Relaxed structures from a DFT study of AlMe2(OiPr) adsorbed on Si(111), with one H on each top Si atom

They can include metastable forms and reference structures, such as a clean host or a free molecule. Learned potentials proposed many of the starting structures, and made any amorphous part.

A slab (AlC5H31OSi54), relaxed in r2SCAN+rVV10 with the first 27 atoms held:
92
Lattice="11.531 0 0 -5.7655 9.9862 0 0 0 34" pbc="T T F"
H 1.922 1.11 5
H 5.766 1.11 5
H 9.609 1.11 5
H 0 4.438 5
H 3.844 4.438 5
H 7.687 4.438 5
H -1.922 7.767 5
H 1.922 7.767 5
H 5.766 7.767 5
Si 1.922 1.11 6.496
Si 5.766 1.11 6.496
Si 9.609 1.11 6.496
Si 0 4.438 6.496
Si 3.844 4.438 6.496
Si 7.687 4.438 6.496
Si -1.922 7.767 6.496
Si 1.922 7.767 6.496
Si 5.766 7.767 6.496
Si 0 0 7.28
Si 3.844 0 7.28
Si 7.687 0 7.28
Si -1.922 3.329 7.28
Si 1.922 3.329 7.28
Si 5.766 3.329 7.28
Si -3.844 6.657 7.28
Si 0 6.657 7.28
Si 3.844 6.657 7.28
Si 0.003 0.001 9.627
Si 7.686 0.001 9.63
Si -1.923 3.329 9.629
Si 1.924 3.329 9.627
Si 5.764 3.331 9.63
Si -0.002 6.657 9.63
Si 3.844 6.657 9.632
Si 7.685 6.655 9.631
Si -1.921 9.983 9.627
Si 0.002 2.22 10.409
Si 3.845 2.214 10.41
Si 7.686 2.221 10.416
Si -1.923 5.547 10.42
Si 1.921 5.548 10.416
Si 5.764 5.548 10.429
Si -3.842 8.874 10.414
Si 0.001 8.875 10.421
Si 3.846 8.879 10.411
Si 0.005 2.22 12.757
Si 3.844 2.213 12.757
Si 7.685 2.223 12.766
Si -1.924 5.545 12.773
Si 1.923 5.533 12.768
Si 5.759 5.546 12.786
Si -3.842 8.875 12.764
Si -0.006 8.879 12.777
Si 3.857 8.89 12.762
Si 1.923 1.108 13.526
Si 5.766 1.113 13.534
Si 9.612 1.123 13.525
Si -0.002 4.433 13.531
Si 3.838 4.422 13.534
Si 7.686 4.439 13.54
Si -1.925 7.763 13.538
Si 1.935 7.765 13.485
Si 5.768 7.771 13.533
H 1.923 1.111 15.022
H 5.762 1.118 15.031
H 9.619 1.14 15.017
H 0 4.411 15.025
H 3.793 4.391 15.021
H 7.693 4.431 15.036
H -1.937 7.764 15.032
H 1.945 7.783 14.996
H 5.768 7.805 15.028
H 5.315 5.732 16.155
H 0.256 6.094 16.71
H 3.967 9.499 16.756
H 8.074 0.041 17.05
O 3.483 6.145 16.953
H -0.134 7.795 16.993
C 4.833 5.798 17.145
Al 2.407 7.458 17.061
H 4.349 3.694 17.199
C 0.531 6.979 17.29
C 3.06 9.281 17.326
H 5.548 7.816 17.484
C 4.899 4.424 17.794
H 5.934 4.089 17.892
C 5.579 6.838 17.965
H 6.625 6.552 18.093
H 0.311 6.752 18.338
H 3.304 9.452 18.381
H 4.449 4.461 18.789
H 5.125 6.928 18.956

A slab (AlC5H31OSi54), relaxed in r2SCAN+rVV10 with the first 27 atoms held:
92
Lattice="11.531 0 0 -5.7655 9.9862 0 0 0 34" pbc="T T F"
H 1.922 1.11 5
H 5.766 1.11 5
H 9.609 1.11 5
H 0 4.438 5
H 3.844 4.438 5
H 7.687 4.438 5
H -1.922 7.767 5
H 1.922 7.767 5
H 5.766 7.767 5
Si 1.922 1.11 6.496
Si 5.766 1.11 6.496
Si 9.609 1.11 6.496
Si 0 4.438 6.496
Si 3.844 4.438 6.496
Si 7.687 4.438 6.496
Si -1.922 7.767 6.496
Si 1.922 7.767 6.496
Si 5.766 7.767 6.496
Si 0 0 7.28
Si 3.844 0 7.28
Si 7.687 0 7.28
Si -1.922 3.329 7.28
Si 1.922 3.329 7.28
Si 5.766 3.329 7.28
Si -3.844 6.657 7.28
Si 0 6.657 7.28
Si 3.844 6.657 7.28
Si 0.001 0.001 9.629
Si 3.847 0 9.627
Si 7.688 0.003 9.629
Si 1.922 3.329 9.63
Si 5.768 3.329 9.631
Si 9.608 3.326 9.631
Si -3.839 6.658 9.627
Si 0.004 6.654 9.627
Si 3.844 6.659 9.63
Si 0 2.219 10.418
Si 3.845 2.22 10.414
Si 7.688 2.219 10.429
Si -1.918 5.546 10.413
Si 1.926 5.546 10.422
Si 5.769 5.551 10.41
Si -3.84 8.877 10.409
Si 0.004 8.872 10.41
Si 3.844 8.879 10.414
Si 0.001 2.217 12.77
Si 3.849 2.204 12.766
Si 7.683 2.218 12.787
Si -1.914 5.548 12.762
Si 1.923 5.548 12.78
Si 5.781 5.562 12.76
Si -3.836 8.877 12.757
Si 0.004 8.87 12.757
Si 3.844 8.881 12.764
Si 1.922 1.105 13.529
Si 5.763 1.092 13.534
Si 9.611 1.11 13.538
Si 0.001 4.434 13.537
Si 3.865 4.434 13.492
Si 7.694 4.446 13.527
Si -1.917 7.766 13.526
Si 1.927 7.77 13.534
Si 5.77 7.781 13.523
H 1.921 1.087 15.023
H 5.716 1.065 15.021
H 9.624 1.1 15.034
H -0.009 4.434 15.032
H 3.882 4.441 15.002
H 7.694 4.489 15.02
H -1.918 7.767 15.021
H 1.925 7.777 15.03
H 5.775 7.797 15.016
H 7.439 2.382 16.041
H 6.015 6.135 16.711
H 2.447 2.583 16.816
O 5.641 2.777 16.918
H 1.973 4.273 17.027
H 6.555 0.333 17.118
C 7.002 2.444 17.051
Al 4.531 4.055 17.075
H 4.362 6.622 17.09
C 5.144 5.893 17.323
C 2.682 3.506 17.351
H 7.699 4.474 17.365
C 7.114 1.071 17.695
H 8.157 0.752 17.755
C 7.772 3.494 17.838
H 8.829 3.226 17.909
H 2.485 3.316 18.412
H 5.437 6.062 18.365
H 6.7 1.098 18.706
H 7.37 3.571 18.852

A slab (AlC5H31OSi54), relaxed in r2SCAN+rVV10 with the first 27 atoms held:
92
Lattice="11.531 0 0 -5.7655 9.9862 0 0 0 34" pbc="T T F"
H 1.922 1.11 5
H 5.766 1.11 5
H 9.609 1.11 5
H 0 4.438 5
H 3.844 4.438 5
H 7.687 4.438 5
H -1.922 7.767 5
H 1.922 7.767 5
H 5.766 7.767 5
Si 1.922 1.11 6.496
Si 5.766 1.11 6.496
Si 9.609 1.11 6.496
Si 0 4.438 6.496
Si 3.844 4.438 6.496
Si 7.687 4.438 6.496
Si -1.922 7.767 6.496
Si 1.922 7.767 6.496
Si 5.766 7.767 6.496
Si 0 0 7.28
Si 3.844 0 7.28
Si 7.687 0 7.28
Si -1.922 3.329 7.28
Si 1.922 3.329 7.28
Si 5.766 3.329 7.28
Si -3.844 6.657 7.28
Si 0 6.657 7.28
Si 3.844 6.657 7.28
Si 0.003 0.001 9.629
Si 3.843 0.001 9.629
Si 7.685 -0.001 9.622
Si -1.92 3.329 9.63
Si 1.924 3.329 9.632
Si 5.767 3.33 9.63
Si -3.84 6.659 9.63
Si 0.002 6.653 9.629
Si 3.846 6.657 9.63
Si 0.003 2.219 10.419
Si 3.847 2.22 10.42
Si 7.689 2.216 10.408
Si -1.92 5.547 10.421
Si 1.926 5.547 10.424
Si 5.771 5.55 10.418
Si -3.842 8.878 10.422
Si 0 8.872 10.406
Si 3.842 8.88 10.402
Si 3.841 8.882 12.745
Si 0.003 2.22 12.772
Si 3.852 2.211 12.776
Si 7.689 2.21 12.755
Si -1.918 5.545 12.776
Si 1.923 5.553 12.781
Si 5.783 5.562 12.771
Si -3.843 8.878 12.776
Si -0.001 8.868 12.751
Si 1.925 1.111 13.539
Si 5.774 1.094 13.523
Si 9.611 1.107 13.525
Si 0.004 4.436 13.541
Si 3.862 4.442 13.504
Si 7.692 4.423 13.523
Si -1.918 7.767 13.534
Si 1.926 7.777 13.525
Si 5.755 7.784 13.526
H 1.925 1.113 15.035
H 5.781 1.065 15.015
H 9.603 1.099 15.021
H 0.001 4.436 15.037
H 3.876 4.446 15.012
H 7.692 4.384 15.015
H -1.896 7.777 15.029
H 1.922 7.8 15.02
H 5.694 7.801 15.014
H 7.519 6.533 15.918
H 6.172 2.858 16.59
H 2.599 6.359 16.899
H -4.798 8.654 16.93
O 5.791 6.208 16.955
C 7.16 6.537 16.961
H 4.552 2.347 17.064
Al 4.702 4.913 17.11
H 2.143 4.671 17.162
C 5.341 3.076 17.267
H 7.864 4.522 17.345
C 2.859 5.447 17.443
C -4.204 7.945 17.509
H -3.157 8.256 17.474
C 7.982 5.529 17.748
H -2.487 5.787 17.717
H 5.706 2.88 18.281
H 2.703 5.66 18.506
H -4.545 7.984 18.547
H 7.662 5.521 18.794

The free adsorbate (AlC5H13O), relaxed in r2SCAN+rVV10:
20
AlC5H13O
Al -0.067 1.404 -0.196
C -1.424 2.793 -0.142
H -1.329 3.474 -0.993
H -1.325 3.414 0.753
H -2.436 2.385 -0.155
C 1.845 1.78 -0.121
H 2.058 2.85 -0.185
H 2.393 1.286 -0.928
H 2.286 1.418 0.813
C -1.351 -2.407 0.122
C -0.221 -1.518 -0.37
C 1.048 -1.724 0.442
O -0.654 -0.176 -0.326
H -1.083 -3.462 0.042
H -2.254 -2.23 -0.463
H -1.572 -2.182 1.168
H -0.01 -1.773 -1.419
H 1.863 -1.107 0.063
H 0.868 -1.458 1.487
H 1.367 -2.768 0.407
